Relaxed structures: Fm-3m Pd(100) on R3m Ga3PO7(11-20)

12 cells of Pd(100) on 3 of Ga3PO7(11-20), with [03-1] along [1-102]; the film is strained by +3.8% and −2.7% in the plane and −0.3% along its normal. The learned potential PET-MAD placed the film on the substrate, for up to three pairs of terminations. DFT then relaxed up to 6 Å on each side of the interface, with the rest of the substrate held and the rest of the film rigid, and the same atoms of each slab alone.

The interface (Ga45O105P15Pd72), relaxed in r2SCAN+rVV10:
237
Lattice="-2.1013 6.041 0 -13.1339 -6.041 0 0 0 44.8" pbc="T T F"
O -14.968 -0.449 7.254
O -9.889 -0.449 7.254
O -4.811 -0.449 7.254
O -10.605 -3.869 7.574
O -7.628 2.172 7.574
O -2.55 2.172 7.574
Ga -11.156 0.81 7.73
Ga -6.077 0.81 7.73
Ga -0.999 0.81 7.73
O -12.556 -2.268 8.021
O -7.477 -2.268 8.021
O -4.5 3.773 8.021
P -11.701 -3.423 8.583
Ga -13.734 -0.84 8.582
Ga -8.656 -0.84 8.582
Ga -3.578 -0.84 8.582
P -8.724 2.618 8.583
P -3.646 2.618 8.583
O -12.787 -4.534 8.876
O -9.809 1.507 8.876
O -4.731 1.507 8.876
O -12.173 0.136 9.096
O -7.094 0.136 9.096
O -2.016 0.136 9.096
O -11.125 -3.177 9.977
O -8.148 2.864 9.977
O -3.069 2.864 9.977
O -14.671 -0.974 10.266
O -9.592 -0.974 10.266
O -4.514 -0.974 10.266
Ga -10.917 0.369 10.488
Ga -5.839 0.369 10.488
Ga -0.761 0.369 10.488
O -13.759 -4.021 11.348
Ga -9.915 -2.581 11.254
O -10.782 2.02 11.348
O -5.703 2.02 11.348
Ga -6.938 3.46 11.254
Ga -1.86 3.46 11.254
O -12.058 -0.543 11.615
O -6.979 -0.543 11.615
O -1.901 -0.543 11.615
Ga -12.589 -3.8 12.82
O -10.968 -2.884 12.82
O -13.658 -1.952 12.82
O -8.58 -1.952 12.82
P -12.962 -0.539 12.82
P -7.884 -0.539 12.82
P -2.805 -0.539 12.82
O -14.093 0.465 12.82
O -9.015 0.465 12.82
O -3.936 0.465 12.82
Ga -9.611 2.241 12.82
Ga -4.533 2.241 12.82
O -7.991 3.157 12.82
O -2.912 3.157 12.82
O -5.603 4.089 12.82
O -12.13 -0.502 14.084
O -7.052 -0.502 14.084
O -1.974 -0.502 14.084
O -13.719 -4.032 14.318
O -10.741 2.01 14.318
O -5.663 2.01 14.318
Ga -9.9 -2.622 14.358
Ga -6.923 3.419 14.358
Ga -1.845 3.419 14.358
Ga -10.951 0.398 15.227
Ga -5.872 0.398 15.227
Ga -0.794 0.398 15.227
O -14.769 -1.011 15.267
O -9.691 -1.011 15.267
O -4.612 -1.011 15.267
O -11.08 -3.523 15.502
O -8.103 2.518 15.502
O -3.024 2.518 15.502
O -12.607 -4.973 16.765
P -11.911 -3.56 16.765
O -13.043 -2.555 16.765
O -7.964 -2.555 16.765
Ga -13.639 -0.78 16.765
Ga -8.561 -0.78 16.765
Ga -3.482 -0.78 16.765
O -12.018 0.136 16.765
O -6.94 0.136 16.765
O -1.862 0.136 16.765
O -9.63 1.068 16.765
O -4.552 1.068 16.765
P -8.934 2.481 16.765
P -3.856 2.481 16.765
O -4.987 3.486 16.765
O -11.08 -3.523 18.029
O -8.103 2.518 18.029
O -3.024 2.518 18.029
O -14.769 -1.011 18.263
O -9.691 -1.011 18.263
O -4.612 -1.011 18.263
Ga -10.951 0.398 18.303
Ga -5.872 0.398 18.303
Ga -0.794 0.398 18.303
O -13.719 -4.032 19.212
Ga -9.9 -2.622 19.172
O -10.741 2.01 19.212
O -5.663 2.01 19.212
Ga -6.923 3.419 19.172
Ga -1.845 3.419 19.172
O -12.13 -0.502 19.447
O -7.052 -0.502 19.447
O -1.974 -0.502 19.447
Ga -12.589 -3.8 20.71
O -10.968 -2.884 20.71
O -13.658 -1.952 20.71
O -8.58 -1.952 20.71
P -12.962 -0.539 20.71
P -7.884 -0.539 20.71
P -2.805 -0.539 20.71
O -14.093 0.465 20.71
O -9.015 0.465 20.71
O -3.936 0.465 20.71
Ga -9.611 2.241 20.71
Ga -4.533 2.241 20.71
O -7.991 3.157 20.71
O -2.912 3.157 20.71
O -5.603 4.089 20.71
O -12.121 -0.514 21.97
O -7.058 -0.512 21.979
O -1.976 -0.497 21.979
O -13.716 -4.018 22.183
O -10.755 1.997 22.187
O -5.665 1.989 22.164
Ga -6.92 3.393 22.25
Ga -9.908 -2.634 22.281
Ga -1.835 3.444 22.263
O -14.763 -0.95 23.12
O -4.642 -1.027 23.134
Ga -10.926 0.384 23.082
Ga -5.875 0.398 23.085
Ga -0.78 0.435 23.089
O -9.666 -1.008 23.164
O -8.042 2.426 23.386
O -10.969 -3.504 23.563
O -2.854 2.556 23.56
O -5.047 3.453 24.42
O -13.123 -2.536 24.483
Ga -3.436 -0.824 24.55
O -7.922 -2.573 24.565
Ga -13.668 -0.772 24.64
O -12.003 0.064 24.621
O -1.838 0.091 24.596
O -4.553 1.08 24.553
O -12.621 -4.91 24.706
P -11.956 -3.474 24.727
Ga -8.507 -0.822 24.664
O -6.866 0.057 24.662
O -9.639 1.083 24.651
P -8.876 2.484 24.661
P -3.883 2.515 24.676
O -8.033 2.587 25.91
Ga -10.876 0.433 26.048
O -11.317 -3.206 26.086
Ga -5.677 0.412 26.087
O -3.327 2.597 26.081
O -14.723 -0.955 26.167
O -9.475 -0.942 26.228
O -4.192 -0.802 26.248
Ga -0.846 0.369 26.156
Pd -10.074 -4.167 27.647
Pd -2.721 -0.104 27.822
Pd -4.834 1.968 27.84
Pd -12.245 -2.134 27.906
Pd -4.692 -2.102 27.891
Pd -8.448 -2.044 27.86
Pd -14.027 -0.035 27.948
Pd -8.672 1.919 27.876
Pd -2.821 3.919 27.861
Pd -0.894 1.941 27.976
Pd -6.729 -0.05 28.142
Pd -10.429 -0.151 28.261
Pd -0.889 -0.113 29.806
Pd -2.867 1.928 29.847
Pd -6.658 2.036 29.848
Pd -4.791 3.954 29.828
Pd -12.12 -4.154 29.86
Pd -10.337 -2.167 29.931
Pd -14.124 -2.115 29.88
Pd -6.567 -2.089 29.892
Pd -4.665 -0.067 29.854
Pd -10.508 1.99 29.875
Pd -12.341 -0.079 29.971
Pd -8.519 -0.008 30.015
Pd -10.28 -4.114 31.843
Pd -12.254 -2.118 31.824
Pd -8.439 -2.081 31.836
Pd -4.608 -2.068 31.797
Pd -14.243 -0.086 31.815
Pd -10.425 -0.066 31.844
Pd -6.576 -0.052 31.82
Pd -2.779 -0.072 31.798
Pd -4.751 1.949 31.802
Pd -0.952 1.919 31.797
Pd -8.566 1.983 31.825
Pd -2.92 3.95 31.793
Pd -12.18 -4.098 33.742
Pd -14.15 -2.084 33.742
Pd -10.342 -2.084 33.742
Pd -6.533 -2.084 33.742
Pd -12.312 -0.07 33.742
Pd -8.503 -0.07 33.742
Pd -4.694 -0.07 33.742
Pd -0.885 -0.07 33.742
Pd -10.473 1.943 33.742
Pd -6.664 1.943 33.742
Pd -2.855 1.943 33.742
Pd -4.825 3.957 33.742
Pd -10.279 -4.104 35.665
Pd -12.249 -2.091 35.665
Pd -8.441 -2.091 35.665
Pd -4.632 -2.091 35.665
Pd -14.219 -0.077 35.665
Pd -10.411 -0.077 35.665
Pd -6.602 -0.077 35.665
Pd -2.793 -0.077 35.665
Pd -8.572 1.937 35.665
Pd -4.763 1.937 35.665
Pd -0.954 1.937 35.665
Pd -2.924 3.95 35.665
Pd -12.185 -4.104 37.577
Pd -14.155 -2.09 37.577
Pd -10.346 -2.09 37.577
Pd -6.537 -2.09 37.577
Pd -12.316 -0.077 37.577
Pd -8.507 -0.077 37.577
Pd -4.698 -0.077 37.577
Pd -0.889 -0.077 37.577
Pd -10.477 1.937 37.577
Pd -6.668 1.937 37.577
Pd -2.859 1.937 37.577
Pd -4.829 3.951 37.577

The strained slab of Fm-3m Pd(100) alone (Pd72), relaxed in r2SCAN+rVV10:
72
Lattice="-2.1013 6.041 0 -13.1339 -6.041 0 0 0 23.04" pbc="T T F"
Pd -10.262 -4.103 6.728
Pd -12.229 -2.091 6.727
Pd -8.424 -2.089 6.728
Pd -4.613 -2.089 6.727
Pd -14.203 -0.076 6.727
Pd -10.393 -0.075 6.728
Pd -6.583 -0.076 6.727
Pd -2.772 -0.077 6.727
Pd -8.555 1.939 6.727
Pd -4.744 1.936 6.727
Pd -0.935 1.939 6.728
Pd -2.907 3.951 6.727
Pd -12.166 -4.103 8.637
Pd -14.136 -2.088 8.636
Pd -10.328 -2.089 8.637
Pd -6.519 -2.088 8.636
Pd -12.298 -0.075 8.636
Pd -8.489 -0.075 8.636
Pd -4.679 -0.075 8.635
Pd -0.871 -0.075 8.637
Pd -10.459 1.938 8.637
Pd -6.65 1.939 8.635
Pd -2.84 1.938 8.636
Pd -4.811 3.951 8.636
Pd -10.262 -4.103 10.558
Pd -12.232 -2.089 10.557
Pd -8.423 -2.089 10.557
Pd -4.614 -2.089 10.557
Pd -14.202 -0.076 10.557
Pd -10.393 -0.075 10.557
Pd -6.584 -0.076 10.557
Pd -2.776 -0.076 10.557
Pd -8.553 1.938 10.557
Pd -4.746 1.938 10.557
Pd -0.937 1.938 10.557
Pd -2.907 3.952 10.557
Pd -12.165 -4.104 12.478
Pd -14.135 -2.09 12.478
Pd -10.327 -2.09 12.478
Pd -6.518 -2.09 12.478
Pd -12.297 -0.076 12.478
Pd -8.488 -0.076 12.478
Pd -4.679 -0.076 12.478
Pd -0.87 -0.076 12.478
Pd -10.458 1.937 12.478
Pd -6.649 1.937 12.478
Pd -2.84 1.937 12.478
Pd -4.81 3.951 12.478
Pd -10.264 -4.11 14.401
Pd -12.234 -2.097 14.401
Pd -8.426 -2.097 14.401
Pd -4.617 -2.097 14.401
Pd -14.204 -0.083 14.401
Pd -10.396 -0.083 14.401
Pd -6.587 -0.083 14.401
Pd -2.778 -0.083 14.401
Pd -8.557 1.931 14.401
Pd -4.748 1.931 14.401
Pd -0.939 1.931 14.401
Pd -2.909 3.944 14.401
Pd -12.17 -4.11 16.313
Pd -14.139 -2.096 16.313
Pd -10.331 -2.096 16.313
Pd -6.522 -2.096 16.313
Pd -12.301 -0.083 16.313
Pd -8.492 -0.083 16.313
Pd -4.683 -0.083 16.313
Pd -0.874 -0.083 16.313
Pd -10.462 1.931 16.313
Pd -6.653 1.931 16.313
Pd -2.844 1.931 16.313
Pd -4.814 3.945 16.313

The interface (Ga45O105P15Pd72), relaxed in r2SCAN+rVV10:
237
Lattice="-2.1013 6.041 0 -13.1339 -6.041 0 0 0 44.8" pbc="T T F"
O -14.271 -0.883 7.139
O -9.192 -0.883 7.139
O -4.114 -0.883 7.139
O -11.296 -3.358 7.483
Ga -9.787 -2.437 7.544
O -8.319 2.683 7.483
O -3.241 2.683 7.483
Ga -6.81 3.604 7.544
Ga -1.731 3.605 7.544
O -13.408 -2.74 8.733
O -8.33 -2.74 8.733
O -5.353 3.301 8.733
P -12.08 -3.528 8.834
Ga -13.554 -0.499 8.835
Ga -8.475 -0.499 8.835
Ga -3.397 -0.499 8.835
P -9.103 2.513 8.834
P -4.025 2.513 8.834
O -11.92 0.133 8.86
O -6.841 0.133 8.86
O -1.763 0.133 8.86
O -12.513 -4.962 8.96
O -9.536 1.079 8.96
O -4.458 1.079 8.96
O -11.225 -3.065 9.976
O -8.248 2.976 9.976
O -3.169 2.976 9.976
O -14.673 -0.989 10.326
O -9.595 -0.989 10.326
O -4.516 -0.989 10.326
Ga -10.938 0.363 10.35
Ga -5.859 0.363 10.35
Ga -0.781 0.363 10.35
O -13.751 -4.024 11.284
Ga -9.881 -2.57 11.261
O -10.774 2.017 11.284
O -5.696 2.017 11.284
Ga -6.904 3.471 11.261
Ga -1.825 3.471 11.261
O -12.089 -0.51 11.556
O -7.01 -0.51 11.556
O -1.932 -0.51 11.556
Ga -12.589 -3.8 12.785
O -10.968 -2.884 12.785
O -13.658 -1.952 12.785
O -8.58 -1.952 12.785
P -12.962 -0.539 12.785
P -7.884 -0.539 12.785
P -2.805 -0.539 12.785
O -14.093 0.465 12.785
O -9.015 0.465 12.785
O -3.936 0.465 12.785
Ga -9.611 2.241 12.785
Ga -4.533 2.241 12.785
O -7.991 3.157 12.785
O -2.912 3.157 12.785
O -5.603 4.089 12.785
O -12.13 -0.502 14.049
O -7.052 -0.502 14.049
O -1.974 -0.502 14.049
O -13.719 -4.032 14.284
Ga -9.9 -2.622 14.324
O -10.741 2.01 14.284
O -5.663 2.01 14.284
Ga -6.923 3.419 14.324
Ga -1.845 3.419 14.324
O -14.769 -1.011 15.232
O -9.691 -1.011 15.232
O -4.612 -1.011 15.232
Ga -10.951 0.398 15.192
Ga -5.872 0.398 15.192
Ga -0.794 0.398 15.192
O -11.08 -3.523 15.467
O -8.103 2.518 15.467
O -3.024 2.518 15.467
O -12.607 -4.973 16.73
P -11.911 -3.56 16.73
O -13.043 -2.555 16.73
O -7.964 -2.555 16.73
Ga -13.639 -0.78 16.73
Ga -8.561 -0.78 16.73
Ga -3.482 -0.78 16.73
O -12.018 0.136 16.73
O -6.94 0.136 16.73
O -1.862 0.136 16.73
O -9.63 1.068 16.73
O -4.552 1.068 16.73
P -8.934 2.481 16.73
P -3.856 2.481 16.73
O -4.987 3.486 16.73
O -11.08 -3.523 17.994
O -8.103 2.518 17.994
O -3.024 2.518 17.994
O -14.769 -1.011 18.229
O -9.691 -1.011 18.229
O -4.612 -1.011 18.229
Ga -10.951 0.398 18.269
Ga -5.872 0.398 18.269
Ga -0.794 0.398 18.269
Ga -9.9 -2.622 19.137
Ga -6.923 3.419 19.137
Ga -1.845 3.419 19.137
O -13.719 -4.032 19.177
O -10.741 2.01 19.177
O -5.663 2.01 19.177
O -12.13 -0.502 19.412
O -7.052 -0.502 19.412
O -1.974 -0.502 19.412
Ga -12.589 -3.8 20.675
O -10.968 -2.884 20.675
O -13.658 -1.952 20.675
O -8.58 -1.952 20.675
P -12.962 -0.539 20.675
P -7.884 -0.539 20.675
P -2.805 -0.539 20.675
O -14.093 0.465 20.675
O -9.015 0.465 20.675
O -3.936 0.465 20.675
Ga -9.611 2.241 20.675
Ga -4.533 2.241 20.675
O -7.991 3.157 20.675
O -2.912 3.157 20.675
O -5.603 4.089 20.675
O -12.124 -0.514 21.934
O -7.042 -0.529 21.928
O -1.949 -0.51 21.927
O -13.728 -4.026 22.197
Ga -9.874 -2.574 22.194
O -10.789 1.99 22.185
O -5.718 1.999 22.159
Ga -6.907 3.473 22.19
Ga -1.827 3.452 22.185
O -4.628 -0.966 23.138
Ga -5.953 0.405 23.145
Ga -0.804 0.39 23.135
O -14.766 -1.038 23.209
O -9.693 -0.985 23.171
Ga -11.012 0.382 23.166
O -8.261 2.637 23.206
O -3.245 2.709 23.18
O -11.217 -3.316 23.301
Ga -3.455 -0.498 24.536
P -8.967 2.499 24.519
P -3.994 2.542 24.465
P -11.91 -3.592 24.594
O -8.185 -2.683 24.593
Ga -8.551 -0.592 24.619
O -6.955 0.181 24.63
O -1.875 0.328 24.592
O -4.531 1.127 24.627
O -5.29 3.412 24.556
O -12.506 -4.993 24.658
Ga -13.62 -0.631 24.664
O -11.998 0.108 24.673
O -9.548 1.096 24.716
O -13.201 -2.705 24.763
O -8.104 2.979 25.694
O -3.155 3.001 25.669
O -10.988 -3.339 25.809
Ga -1.363 2.969 26.131
Ga -9.148 -3.055 26.215
Ga -6.318 3.213 26.2
O -14.414 -1.126 26.348
O -3.999 -0.99 26.278
O -9.071 -1.119 26.388
Pd -0.42 -0.135 27.836
Pd -11.796 -4.102 27.95
Pd -8.119 -0.01 27.955
Pd -4.253 0.018 28.014
Pd -11.889 0.104 27.953
Pd -4.324 3.839 27.963
Pd -13.49 -2.01 28.101
Pd -6.158 -2.037 28.055
Pd -6.204 1.845 28.115
Pd -2.259 1.84 28.064
Pd -10.07 1.998 28.062
Pd -10.124 -1.919 28.192
Pd -2.243 -0.152 29.912
Pd -6.25 3.945 29.935
Pd -2.433 3.92 29.937
Pd -13.571 -4.132 29.973
Pd -9.881 -4.056 29.989
Pd -8.028 -2.05 30.002
Pd -6.174 -0.097 29.984
Pd -13.775 -0.046 29.966
Pd -10.01 0.006 30.033
Pd -8.139 1.941 29.968
Pd -4.244 1.868 29.953
Pd -11.826 -2.072 30.097
Pd -11.742 -4.106 31.936
Pd -13.724 -2.089 31.925
Pd -9.894 -2.078 31.934
Pd -6.062 -2.1 31.899
Pd -8.056 -0.065 31.916
Pd -4.206 -0.101 31.877
Pd -0.432 -0.101 31.903
Pd -11.885 -0.049 31.935
Pd -6.19 1.918 31.887
Pd -2.375 1.905 31.885
Pd -10.029 1.963 31.921
Pd -4.357 3.915 31.887
Pd -13.631 -4.11 33.834
Pd -9.822 -4.11 33.834
Pd -11.792 -2.097 33.834
Pd -7.983 -2.097 33.834
Pd -13.762 -0.083 33.834
Pd -9.953 -0.083 33.834
Pd -6.144 -0.083 33.834
Pd -2.336 -0.083 33.834
Pd -8.114 1.931 33.834
Pd -4.306 1.931 33.834
Pd -6.276 3.944 33.834
Pd -2.467 3.944 33.834
Pd -11.73 -4.117 35.757
Pd -13.7 -2.103 35.757
Pd -9.891 -2.103 35.757
Pd -6.082 -2.103 35.757
Pd -11.861 -0.089 35.757
Pd -8.052 -0.089 35.757
Pd -4.243 -0.089 35.757
Pd -0.435 -0.089 35.757
Pd -10.022 1.924 35.757
Pd -6.213 1.924 35.757
Pd -2.405 1.924 35.757
Pd -4.375 3.938 35.757
Pd -13.635 -4.117 37.67
Pd -9.826 -4.117 37.67
Pd -11.796 -2.103 37.67
Pd -7.987 -2.103 37.67
Pd -13.766 -0.089 37.67
Pd -9.957 -0.089 37.67
Pd -6.149 -0.089 37.67
Pd -2.34 -0.089 37.67
Pd -8.119 1.924 37.67
Pd -4.31 1.925 37.67
Pd -6.28 3.938 37.67
Pd -2.471 3.938 37.67
